Relaxed surfaces of Mg2PtNi3 (R-3m)

Miller indices refer to the conventional cell with roughly a = 4.8 Å, c = 37.6 Å. A slab's termination, or an adsorbate's site, needn't be the most stable one. Unless it was free, the lattice is the bulk crystal's, which may come from another functional.

A (11-23) slab (30 Mg, 45 Ni and 15 Pt atoms, net moment 19.5 μB), relaxed in r2SCAN with the first 33 atoms held:
90
Lattice="8.2957 0 0 -1.3826 12.7146 0 0 0 26.9302" pbc="T T F"
Mg 1.383 11.459 11.218
Ni 6.869 0.219 11.501
Mg 2.765 1.764 11.798
Pt 0 2.263 11.893
Ni 2.052 8.669 11.864
Ni 6.2 8.654 11.938
Mg 5.53 2.834 12.003
Ni 1.383 4.328 12.289
Ni 4.861 0.001 12.64
Mg 5.53 5.821 12.576
Pt 2.765 6.392 12.685
Ni -0.669 12.701 12.714
Mg 0 6.891 12.781
Ni 4.192 8.436 13.077
Mg 0 9.911 13.36
Ni 3.457 4.102 13.465
Ni 7.604 4.102 13.465
Pt 2.765 10.459 13.465
Mg 5.53 11.008 13.57
Ni 1.339 12.483 13.853
Mg 6.913 1.313 14.149
Pt 4.148 1.812 14.245
Ni 6.2 8.218 14.216
Ni 2.052 8.203 14.29
Mg 1.383 2.383 14.355
Ni 5.53 3.876 14.641
Mg 1.383 5.37 14.927
Pt 6.913 5.941 15.037
Ni -0.669 12.264 14.992
Mg 4.148 6.44 15.133
Ni 3.478 12.25 15.066
Ni 0.044 7.985 15.429
Mg 4.148 9.46 15.712
Ni 2.035 9.473 7.327
Mg 5.424 6.72 8.002
Ni 4.861 0.878 8.092
Pt 2.762 7.201 8.15
Mg 0.073 7.804 8.16
Ni 4.158 9.242 8.479
Mg 0.088 10.855 8.689
Ni 3.443 5.006 8.84
Ni 7.697 5.047 8.794
Pt 2.778 11.341 8.781
Mg 5.447 11.867 8.883
Ni 2.738 0.636 9.261
Mg 6.845 2.31 9.425
Ni 6.234 9.134 9.444
Pt 4.114 2.716 9.589
Mg 1.426 3.235 9.584
Ni 2.036 9.097 9.607
Ni 5.558 4.76 9.865
Ni 0.675 0.479 10.22
Mg 1.394 6.233 10.264
Pt 6.917 6.843 10.309
Ni 4.873 0.435 10.373
Mg 4.138 7.361 10.489
Ni 0.034 8.891 10.746
Mg 4.145 10.355 11.016
Ni 7.614 4.513 11.086
Ni 3.471 4.589 11.112
Pt 6.912 10.923 11.07
Ni 3.464 3.629 15.811
Ni 7.6 3.68 15.823
Pt 6.909 9.999 15.864
Mg 1.38 10.562 15.912
Ni 5.49 12.038 16.198
Mg 2.769 0.84 16.449
Pt 0.015 1.363 16.613
Ni 2.038 7.771 16.556
Mg 5.518 1.974 16.66
Ni 6.234 7.725 16.703
Ni 1.375 3.45 17.024
Pt 2.787 5.495 17.324
Ni 3.477 11.824 17.328
Mg 5.492 4.983 17.4
Mg 0.065 5.863 17.53
Ni -0.719 11.788 17.492
Ni 4.175 7.571 17.664
Mg 0.075 9.035 18.041
Ni 3.499 3.243 18.098
Ni 7.523 3.18 18.108
Pt 2.751 9.575 18.146
Mg 5.441 10.077 18.244
Ni 1.338 11.63 18.451
Mg 6.828 0.432 18.778
Pt 4.108 0.971 18.822
Ni 2.057 7.325 18.839
Mg 1.49 1.546 18.927
Ni 5.564 2.903 19.152
Ni 3.458 11.422 19.614
